Relaxed structures: WTeS on Cu2WS4

In the stack, the two sheets are strained by up to about 3% to share a cell.

The stack (Cu10S35Te15W20), relaxed in r2SCAN+rVV10:
80
Lattice="12.0708 0 0 0.2324 12.0685 0 0 0 23.1844" pbc="T T F"
S 1.736 0.572 6.996
S 5.551 1.842 6.997
S 9.027 2.983 6.998
S 0.767 4.257 6.998
S 4.244 5.402 6.997
S 8.06 6.669 6.998
S 11.534 7.814 6.999
S 3.277 9.084 7
S 6.75 10.227 6.999
S 10.568 11.494 6.995
Cu 6.034 -0.001 8.303
Cu 9.676 1.199 8.299
Cu 1.247 2.415 8.301
W 7.289 2.413 8.28
Cu 4.902 3.624 8.301
W 2.507 4.831 8.279
Cu 8.542 4.828 8.299
Cu 0.117 6.036 8.305
Cu 3.763 7.243 8.302
W 9.797 7.242 8.281
Cu 7.403 8.445 8.305
W 5.014 9.655 8.283
Cu 11.057 9.653 8.305
Cu 2.624 10.867 8.303
W 0.233 12.066 8.281
S 7.831 0.678 9.579
S 11.514 1.733 9.568
S 3.055 3.096 9.567
S 6.749 4.152 9.572
S 10.347 5.515 9.585
S 1.96 6.559 9.588
S 5.56 7.924 9.585
S 9.251 8.971 9.585
S 0.783 10.335 9.586
S 4.465 11.382 9.588
S 5.412 0.439 12.81
S 8.647 1.244 12.821
S 11.881 2.046 12.83
S 3.04 2.848 12.831
S 6.27 3.649 12.825
S 9.508 4.455 12.812
S 0.674 5.262 12.804
S 3.91 6.068 12.803
S 7.145 6.872 12.806
S 10.38 7.674 12.808
S 1.542 8.481 12.807
S 4.773 9.29 12.81
S 8.007 10.092 12.809
S 11.241 10.897 12.809
S 2.407 11.702 12.808
W 0.314 0.172 14.289
W 3.549 0.975 14.291
W 6.782 1.781 14.293
W 10.018 2.588 14.293
W 1.18 3.395 14.294
W 4.414 4.199 14.292
W 7.648 5.001 14.288
W 10.884 5.803 14.286
W 2.048 6.609 14.284
W 5.282 7.416 14.284
W 8.517 8.219 14.285
W 11.75 9.023 14.284
W 2.913 9.829 14.286
W 6.146 10.635 14.287
W 9.381 11.436 14.288
Te 5.411 0.436 16.186
Te 8.646 1.24 16.186
Te 11.88 2.046 16.188
Te 3.044 2.85 16.188
Te 6.277 3.656 16.187
Te 9.511 4.461 16.185
Te 0.675 5.266 16.184
Te 3.909 6.071 16.183
Te 7.144 6.874 16.182
Te 10.378 7.678 16.182
Te 1.541 8.482 16.182
Te 4.776 9.287 16.183
Te 8.01 10.091 16.183
Te 11.244 10.895 16.183
Te 2.408 11.7 16.184
